Relaxed point defects in Nd2MgZnSb2O2 (P-4m2)

Each is one defect in a periodic cell, named by the atoms that it adds and removes. Nearby atoms may have rearranged, and its site needn't be the most stable one. Unless it was free, the lattice is the bulk crystal's, which may come from another functional.

Zn in place of one Sb atom (Mg8Nd16O16Sb15Zn9, charge -1, atomic moments summing to 0.8 μB), relaxed in r2SCAN:
64
Lattice="-8.4398 -8.4398 0 8.4398 -8.4398 0 0 -8.4398 9.6248" pbc="T T T"
O -2.125 -6.33 0.041
O -0.003 -8.466 0.067
O 2.136 -6.33 0.067
O -0.003 -4.195 0.061
Nd -0.002 -14.769 1.092
Nd -4.225 -10.553 1.069
Nd -0.001 -10.58 1.112
Nd 4.214 -10.548 1.069
Nd -4.242 -6.33 1.096
Nd 0 -6.329 1.077
Nd 4.243 -6.331 1.105
Nd -0.001 -2.082 1.11
Sb -2.103 -16.884 3.006
Sb 2.11 -16.882 3.009
Sb -6.309 -12.657 3.031
Sb -2.098 -12.663 3.008
Sb 2.108 -12.666 3.009
Sb 6.31 -12.662 3.03
Sb -2.133 -8.437 3.032
Sb 2.134 -8.441 3.031
Zn 0.002 -8.432 4.734
Zn 0.002 -4.228 4.739
Mg -2.104 -18.97 4.809
Mg 2.099 -18.97 4.814
Zn -4.178 -16.868 4.795
Zn 4.187 -16.871 4.807
Mg -6.28 -14.77 4.821
Mg 6.283 -14.77 4.829
Zn -4.177 -12.676 4.789
Zn 4.185 -12.672 4.799
Mg -2.104 -10.572 4.807
Mg 2.099 -10.572 4.811
Zn -0.003 -16.738 4.938
Mg -1.903 -14.773 4.887
Mg 1.922 -14.772 4.875
Zn -0.001 -12.804 4.951
Sb -0.003 -18.984 6.614
Sb -4.143 -14.771 6.592
Sb 4.15 -14.769 6.595
Sb -4.221 -10.554 6.603
Sb -0.005 -10.55 6.613
Sb 4.219 -10.55 6.603
Sb 0.003 -6.331 6.57
Zn 0.036 -14.773 6.783
Nd -2.117 -21.094 8.528
Nd 2.122 -21.094 8.524
Nd -6.318 -16.887 8.523
Nd -2.073 -16.852 8.537
Nd 6.323 -16.885 8.529
Nd 2.076 -16.84 8.536
Nd -2.074 -12.688 8.535
Nd 2.077 -12.7 8.534
O 0 -21.109 9.613
O -2.101 -18.993 9.618
O 2.104 -18.995 9.614
O -8.439 -16.87 9.617
O -4.217 -16.876 9.608
O 4.215 -16.875 9.61
O -6.331 -14.771 9.607
O 6.339 -14.77 9.605
O -4.216 -12.664 9.609
O 4.216 -12.666 9.612
O -2.101 -10.548 9.617
O 2.105 -10.546 9.615

Zn in place of one Sb atom (Mg8Nd16O16Sb15Zn9, charge -3), loosely relaxed in r2SCAN:
64
Lattice="-8.4398 -8.4398 0 8.4398 -8.4398 0 0 -8.4398 9.6248" pbc="T T T"
O 0.005 -8.483 0.033
O -2.131 -6.33 0.026
O 2.152 -6.331 0.039
O 0.002 -4.181 0.035
Nd 4.216 -10.555 1.043
Nd -4.221 -10.546 1.04
Nd 0.004 -6.333 1.008
Nd 0.003 -14.772 1.126
Nd 0.002 -10.591 1.081
Nd -4.243 -6.332 1.084
Nd 4.242 -6.332 1.1
Nd 0.002 -2.072 1.078
Sb -2.091 -16.868 3
Sb 2.144 -16.872 2.955
Sb -6.33 -12.652 2.994
Sb -2.098 -12.676 2.998
Sb 2.125 -12.674 2.976
Sb 6.329 -12.666 3
Sb -2.1 -8.441 3
Sb 2.109 -8.45 2.996
Zn -4.181 -16.849 4.736
Zn -4.182 -12.687 4.739
Zn -4.252 -8.419 4.743
Zn 0.004 -8.41 4.739
Zn 0.002 -4.254 4.725
Mg -2.067 -18.953 4.779
Mg 2.054 -18.929 4.77
Mg 6.304 -14.771 4.795
Zn 4.182 -12.683 4.753
Mg -2.065 -10.591 4.78
Mg 2.057 -10.603 4.776
Mg 2.121 -6.33 4.782
Mg 1.841 -14.789 4.924
Mg -1.86 -14.773 4.971
Zn -0.013 -12.836 5.411
Zn -0.034 -16.714 5.454
Sb -0.003 -19.134 6.639
Sb -4.227 -14.766 6.566
Sb 4.207 -14.768 6.561
Sb -4.227 -10.556 6.55
Sb 4.221 -10.549 6.551
Sb -0.001 -10.429 6.637
Sb -0.008 -6.327 6.559
Zn 0.016 -14.766 6.898
Nd -2.118 -21.112 8.514
Nd 2.121 -21.108 8.502
Nd -6.319 -16.876 8.502
Nd 6.321 -16.872 8.513
Nd -2.057 -16.834 8.479
Nd 2.075 -16.825 8.474
Nd -2.057 -12.705 8.476
Nd 2.072 -12.714 8.472
O 0 -25.294 9.608
O 0 -21.128 9.61
O -2.097 -18.995 9.579
O 2.109 -18.997 9.577
O -4.206 -16.867 9.562
O 4.209 -16.873 9.584
O -6.334 -14.771 9.597
O 6.34 -14.772 9.607
O -4.207 -12.673 9.564
O 4.207 -12.67 9.58
O -2.1 -10.549 9.582
O 2.111 -10.548 9.576

Zn in place of one Sb atom (Mg8Nd16O16Sb15Zn9, charge -2, atomic moments summing to 0.4 μB), loosely relaxed in r2SCAN:
64
Lattice="-8.4398 -8.4398 0 8.4398 -8.4398 0 0 -8.4398 9.6248" pbc="T T T"
O -0.005 -8.473 0.043
O -2.125 -6.332 0.021
O 2.137 -6.332 0.048
O -0.005 -4.19 0.046
Nd -0.001 -6.333 1.045
Nd 0 -14.772 1.09
Nd -4.224 -10.557 1.054
Nd -0.003 -10.586 1.089
Nd 4.214 -10.545 1.055
Nd -4.232 -6.332 1.087
Nd 4.233 -6.332 1.098
Nd -0.002 -2.076 1.087
Sb -2.081 -16.897 2.992
Sb 2.09 -16.896 2.99
Sb -6.323 -12.653 3.014
Sb 2.084 -12.652 2.998
Sb 6.319 -12.661 3.008
Sb -2.086 -12.649 2.992
Sb -2.112 -8.44 3.014
Sb 2.119 -8.448 3.017
Zn -4.161 -16.866 4.739
Zn -4.165 -12.675 4.745
Zn -4.267 -8.427 4.745
Zn 0.001 -4.268 4.743
Mg -2.072 -18.976 4.792
Mg 2.065 -18.973 4.801
Mg -6.276 -14.77 4.824
Mg -1.822 -14.772 4.849
Mg 1.836 -14.777 4.835
Mg 6.28 -14.771 4.829
Zn 4.171 -12.674 4.752
Mg -2.072 -10.568 4.793
Mg 2.066 -10.568 4.804
Zn 0.004 -8.398 4.755
Zn -0.006 -12.793 5.248
Zn -0.008 -16.749 5.269
Sb -0.008 -19.107 6.637
Sb -4.116 -14.773 6.55
Sb 4.119 -14.771 6.551
Sb -4.222 -10.55 6.563
Sb 4.221 -10.549 6.565
Sb -0.009 -10.444 6.642
Sb 0.003 -6.332 6.578
Zn 0.043 -14.768 6.828
Nd -2.123 -21.103 8.515
Nd 2.129 -21.096 8.515
Nd -6.311 -16.888 8.513
Nd -2.063 -16.856 8.499
Nd 6.316 -16.881 8.515
Nd 2.065 -16.842 8.503
Nd -2.063 -12.686 8.5
Nd 2.065 -12.702 8.503
O 0 -21.118 9.602
O -2.105 -18.994 9.589
O 2.108 -18.995 9.592
O -4.201 -16.873 9.591
O 4.205 -16.87 9.59
O -6.32 -14.772 9.594
O 6.332 -14.772 9.599
O -4.202 -12.668 9.594
O 4.204 -12.673 9.588
O -2.106 -10.549 9.591
O 2.109 -10.548 9.59
O 0.001 -8.424 9.599

Zn in place of one Nd atom (Mg8Nd15O16Sb16Zn9, charge -1), relaxed in r2SCAN:
64
Lattice="-8.4398 -8.4398 0 8.4398 -8.4398 0 0 -8.4398 9.6248" pbc="T T T"
O -4.216 -12.66 0.023
O 4.22 -12.66 0.024
O -6.329 -10.552 0.027
O -2.102 -10.551 0.025
O 6.339 -10.551 0.024
O 2.112 -10.55 0.027
O -4.221 -8.441 0.021
O 0 -8.449 0.047
O 4.224 -8.444 0.019
O -2.111 -6.333 0.042
O 2.121 -6.332 0.044
O 0 -4.213 0.046
Zn 0.004 -14.77 0.162
Nd -4.222 -10.552 1.119
Nd -0.001 -10.608 1.103
Nd 4.219 -10.549 1.12
Nd -4.29 -6.332 1.096
Nd -0.001 -6.331 1.128
Nd 4.286 -6.333 1.096
Nd 0 -2.055 1.104
Sb -2.137 -16.884 3.03
Sb 2.147 -16.887 3.032
Sb -2.138 -12.661 3.028
Sb 2.143 -12.658 3.027
Sb -6.322 -12.656 3.053
Sb 6.333 -12.654 3.051
Sb -2.107 -8.446 3.051
Sb 2.119 -8.446 3.051
Zn 0.004 -16.878 4.742
Zn 0.003 -12.663 4.741
Zn 0.005 -21.082 4.818
Mg -2.136 -18.977 4.845
Mg 2.136 -18.979 4.843
Zn -4.194 -16.899 4.833
Zn 4.206 -16.9 4.835
Mg -6.305 -14.772 4.835
Mg -2.102 -14.771 4.801
Mg 2.098 -14.77 4.796
Mg 6.306 -14.77 4.833
Zn -4.195 -12.644 4.831
Zn 4.204 -12.641 4.829
Mg -2.138 -10.566 4.843
Mg 2.136 -10.565 4.841
Zn 0.005 -8.461 4.813
Sb 0.001 -18.965 6.614
Sb -4.202 -14.77 6.632
Sb 0.002 -14.768 6.611
Sb 4.201 -14.768 6.628
Sb -0.001 -10.577 6.611
Sb -0.001 -6.334 6.609
Sb -4.222 -10.55 6.677
Sb 4.218 -10.549 6.677
Nd -2.118 -21.086 8.528
Nd 2.127 -21.084 8.528
Nd -6.315 -16.898 8.526
Nd 6.323 -16.895 8.527
Nd -2.101 -16.875 8.565
Nd 2.108 -16.875 8.566
Nd -2.101 -12.668 8.567
Nd 2.108 -12.667 8.568
O 0.003 -21.118 9.574
O -6.355 -14.772 9.569
O 6.363 -14.771 9.574
O 0.003 -8.423 9.574

One O vacancy (Mg16Nd32O31Sb32Zn16, charge +2), relaxed in r2SCAN:
127
Lattice="8.4398 8.4398 -9.6248 8.4398 -8.4398 -9.6248 -8.4398 8.4398 -9.6248" pbc="T T T"
Sb 6.297 8.432 -25.856
Zn 8.441 4.22 -24.056
Mg 6.335 6.321 -24.061
Zn 4.2 4.22 -24.025
Mg 6.317 10.549 -24.05
Sb 4.227 6.355 -22.262
Sb 8.454 6.356 -22.297
Sb 4.216 10.55 -22.249
Nd 2.11 4.439 -20.461
Nd 10.551 4.232 -20.367
Nd 6.328 4.223 -20.345
Nd 6.332 8.444 -20.325
Nd 2.111 8.48 -20.318
Nd 2.111 12.619 -20.318
O 10.551 2.109 -19.269
O 8.441 4.225 -19.269
O 2.111 6.358 -19.252
O 2.112 14.74 -19.252
O 0.065 0.066 -19.244
O 4.155 0.067 -19.246
O 6.359 2.109 -19.236
O 14.743 2.11 -19.238
O 0.065 4.156 -19.245
O 4.155 4.154 -19.246
O 6.318 6.314 -19.245
O -0.004 8.441 -19.224
O 4.225 8.441 -19.225
O 8.439 8.438 -19.247
O 2.111 10.549 -19.219
O -0.004 12.66 -19.224
Nd 8.479 2.11 -18.165
Nd 12.622 2.11 -18.165
Nd 8.446 6.331 -18.159
Nd -0.006 6.328 -18.135
Nd 4.226 6.328 -18.136
Nd -0.012 10.55 -18.117
Nd 4.233 10.55 -18.118
Nd -0.005 14.772 -18.135
Nd -0.223 2.11 -18.01
Nd 4.441 2.109 -18.01
Sb 2.113 0.066 -16.334
Sb 2.111 4.153 -16.333
Sb 6.365 -0.007 -16.232
Sb 10.552 0.003 -16.236
Sb -2.143 4.227 -16.232
Sb 6.364 4.226 -16.232
Sb 10.551 4.216 -16.236
Sb 2.111 8.44 -16.246
Sb -2.135 8.452 -16.21
Sb 6.356 8.453 -16.21
Sb -2.135 12.646 -16.209
Sb 2.111 12.66 -16.247
Mg 2.111 -2.073 -14.506
Zn 0.001 0.023 -14.461
Zn 4.225 0.022 -14.458
Zn 0 4.198 -14.46
Zn 4.224 4.199 -14.458
Mg 2.111 6.293 -14.505
Zn 4.22 -4.22 -14.431
Zn 8.461 -4.221 -14.401
Mg 6.327 -2.119 -14.437
Mg 10.551 -2.104 -14.447
Zn 8.465 0.019 -14.421
Zn 12.638 0.018 -14.422
Mg 2.112 2.11 -14.442
Mg 6.346 2.11 -14.424
Mg 10.552 2.11 -14.431
Zn 8.465 4.202 -14.421
Zn 12.637 4.202 -14.422
Mg -2.104 6.338 -14.436
Mg 6.327 6.338 -14.437
Mg 10.551 6.323 -14.447
Zn -4.24 8.44 -14.401
Zn 0.001 8.44 -14.431
Zn 4.22 8.44 -14.431
Mg -2.144 10.549 -14.381
Mg 2.111 10.549 -14.442
Sb 4.207 -2.084 -12.672
Sb 0 2.11 -12.656
Sb 4.224 2.11 -12.656
Sb 0.014 6.305 -12.672
Sb 4.207 6.305 -12.672
Sb 8.435 -2.084 -12.638
Sb 8.447 2.11 -12.625
Sb -4.213 6.305 -12.638
Sb 8.435 6.305 -12.638
Sb -4.279 10.549 -12.558
Sb 0.002 10.55 -12.64
Sb 4.22 10.55 -12.64
Nd -6.327 8.221 -10.836
Nd 6.334 -4.216 -10.72
Nd 2.111 0.003 -10.715
Nd 6.331 0.004 -10.7
Nd -2.108 4.216 -10.701
Nd 2.111 4.217 -10.715
Nd 6.331 4.216 -10.7
Nd -2.111 8.437 -10.72
Nd 2.111 8.428 -10.742
Nd 6.335 8.436 -10.72
O 4.22 -4.215 -9.644
O 2.111 -2.11 -9.628
O 6.345 -2.125 -9.62
O 4.222 -0.001 -9.623
O -2.106 2.109 -9.615
O 2.111 2.109 -9.622
O 6.329 2.11 -9.614
O -4.214 4.22 -9.6
O -0.001 4.222 -9.623
O 4.222 4.222 -9.623
O -2.122 6.345 -9.62
O 2.112 6.329 -9.628
O 6.345 6.344 -9.62
O 0.002 8.436 -9.644
O 4.22 8.436 -9.644
Nd 4.214 -2.109 -8.533
Nd 0.004 2.11 -8.521
Nd 4.216 2.11 -8.52
Nd -4.213 6.332 -8.511
Nd 0.006 6.329 -8.534
Nd 4.215 6.329 -8.533
Sb 2.111 -0.004 -6.599
Sb -2.084 4.205 -6.585
Sb 2.111 4.223 -6.599
Zn 0.022 0.001 -4.776
Mg -2.075 2.109 -4.755
Mg 2.111 2.109 -4.815
Sb 0.06 2.11 -2.933
